Relaxed surfaces of LuHfN2 (R-3m)

Miller indices refer to the conventional cell with roughly a = 3.3 Å, c = 16.1 Å. A slab's termination, or an adsorbate's site, needn't be the most stable one. Unless it was free, the lattice is the bulk crystal's, which may come from another functional.

A (10-14) slab (7 Hf, 7 Lu and 14 N atoms), relaxed in r2SCAN:
28
Lattice="3.2547 0 0 0 6.54 0 0 0 29.1695" pbc="T T F"
N 0 3.412 7.644
Lu 1.627 1.678 7.695
N 0 6.504 7.688
Hf 1.627 4.953 7.811
N 1.627 4.992 9.9
Hf 0 0.065 10.001
N 1.627 1.618 9.957
Lu 0 3.275 10.008
N 0 0.069 12.263
Hf 1.627 1.643 12.253
Lu 1.627 4.927 12.264
N 0 3.23 12.351
N 1.627 1.702 14.545
Lu 0 0 14.585
Hf 0 3.27 14.585
N 1.627 4.838 14.625
N 0 3.311 16.819
Lu 1.627 1.613 16.906
Hf 1.627 4.897 16.916
N 0 6.471 16.906
Lu 0 3.265 19.162
N 1.627 4.923 19.212
Hf 0 6.475 19.168
N 1.627 1.548 19.27
Hf 1.627 1.587 21.358
N 0 0.036 21.481
N 0 3.128 21.526
Lu 1.627 4.862 21.474

A (10-17) slab (14 Hf, 14 Lu and 28 N atoms), relaxed in r2SCAN:
56
Lattice="6.5094 0 0 -1.6273 8.4795 0 0 0 27.6941" pbc="T T F"
Lu 4.884 8.173 7.611
N -0.103 6.754 8.231
N 3.358 6.757 8.24
Hf 1.622 5.467 8.632
Hf 4.885 5.289 8.736
N 3.239 3.851 8.938
N 0.025 3.894 8.993
Lu 4.872 2.205 9.348
Lu 1.63 2.253 9.305
N -0.001 0.539 9.784
N 3.256 0.614 9.959
Hf 0.036 7.61 10.262
Hf 3.225 7.601 10.265
N 1.632 6.007 10.655
N 4.882 5.984 10.705
Lu 3.244 4.347 11.236
Lu 0.011 4.35 11.24
N 1.624 2.742 11.629
N 4.887 2.742 11.639
Hf 0.005 1.218 12.023
Hf 3.252 1.251 12.074
N 0.001 8.18 12.458
N 3.255 8.179 12.451
Lu 1.626 6.569 12.957
Lu 4.885 6.558 12.972
N 0.001 4.949 13.468
N 3.255 4.954 13.467
Hf 4.886 3.41 13.842
Hf 1.624 3.413 13.852
N -0.001 1.875 14.226
N 3.254 1.87 14.228
Lu 1.625 0.265 14.722
Lu 4.884 0.255 14.737
N 1.627 7.124 15.243
N 4.881 7.123 15.236
Hf 3.257 5.572 15.62
Hf -0.005 5.606 15.671
N 1.622 4.082 16.055
N 4.886 4.081 16.065
Lu -0.011 2.474 16.454
Lu 3.266 2.477 16.458
N 1.628 0.839 16.989
N 4.877 0.817 17.039
Hf 1.657 7.702 17.429
Hf 4.846 7.693 17.432
N 3.253 6.21 17.735
N 0.001 6.285 17.91
Lu 1.637 4.619 18.347
Lu 4.88 4.57 18.389
N -0.025 2.93 18.701
N 3.271 2.973 18.756
Hf 1.624 1.534 18.958
Hf 4.887 1.356 19.062
N 0.103 0.069 19.463
N 3.151 0.066 19.454
Lu -0.002 7.13 20.083
